Hexagonal La2Pt8NiPd from first principles

La2Pt8NiPd was built from LaPt4Ni (P6/mmm; itself a constructed crystal) by replacing 50% of the Ni by Pd in an ordered pattern, then rearranging the Pd and Ni atoms into a pattern of space group P6/mmm.

How was it computed?
r2SCAN: meta-GGA DFT (our DFT code), gave the structure
HSE06: hybrid DFT (our DFT code), at the r2SCAN geometry

Computing times, on virtual CPUs of a shared AMD EPYC server
Method | k-points | One run
r2SCAN (our DFT code) | 7×7×2 | 1.7 min on 2 CPUs
r2SCAN (VASP) | 7×7×2 | not given
r2SCAN+rVV10 (our DFT code) | 7×7×2 | 81 s on 2 CPUs
SCAN+rVV10 (VASP) | 7×7×2 | not given
HSE06 (our DFT code) | 7×7×2 | 69 s on 16 CPUs
HISS (our DFT code) | 7×7×2 | 74 s on 16 CPUs
One run is the wall time to compute the 24-atom cell from scratch, at fixed geometry with those k-points, plus any analysis of its bands, orbitals and charges, which differs between methods.

The properties listed below are for a state with no moment on Ni. HSE06 tends to make a metal's bands too wide and its moments too large, so a GGA is often nearer to measurement. The density of states is a broadened average over interpolated bands, and can be 20% or more from the value at the Fermi level itself. The k-mesh alone can make changes of about 3% in the density of states, so its trend here is hardly resolved.

Where are the atoms?
The crystal is hexagonal (P6/mmm). Its primitive cell in POSCAR format:
La2Pt8NiPd
1.0
5.3931 0 0
-2.6965 4.6706 0
0 0 17.3032
Pd Ni La Pt
2 2 4 16
Direct
0.3333 0.6667 0
0.6667 0.3333 0
0.3333 0.6667 0.5
0.6667 0.3333 0.5
0 0 0
0 0 0.5
0 0 0.2522
0 0 0.7478
0.3333 0.6667 0.2562
0.3333 0.6667 0.7438
0.6667 0.3333 0.2562
0.6667 0.3333 0.7438
0.5 0 0.1283
0.5 0 0.6151
0.5 0 0.3849
0.5 0 0.8717
0.5 0.5 0.1283
0.5 0.5 0.6151
0.5 0.5 0.3849
0.5 0.5 0.8717
0 0.5 0.1283
0 0.5 0.6151
0 0.5 0.3849
0 0.5 0.8717

What is known of its stability?
At 0 K, PBEsol in our DFT code finds no imaginary vibration at the zone centre.

What does the calculation predict?
Formation energy (eV/atom): r2SCAN gives −0.790
Volume per atom (Å³): r2SCAN gives 18.16
Density of states within 0.4 eV of E_F (states/eV per atom): r2SCAN gives 0.68, HSE06 gives 0.54

It has no band gap in r2SCAN, and the states at the Fermi level are mainly Pt d. It has none in HSE06 or HISS either.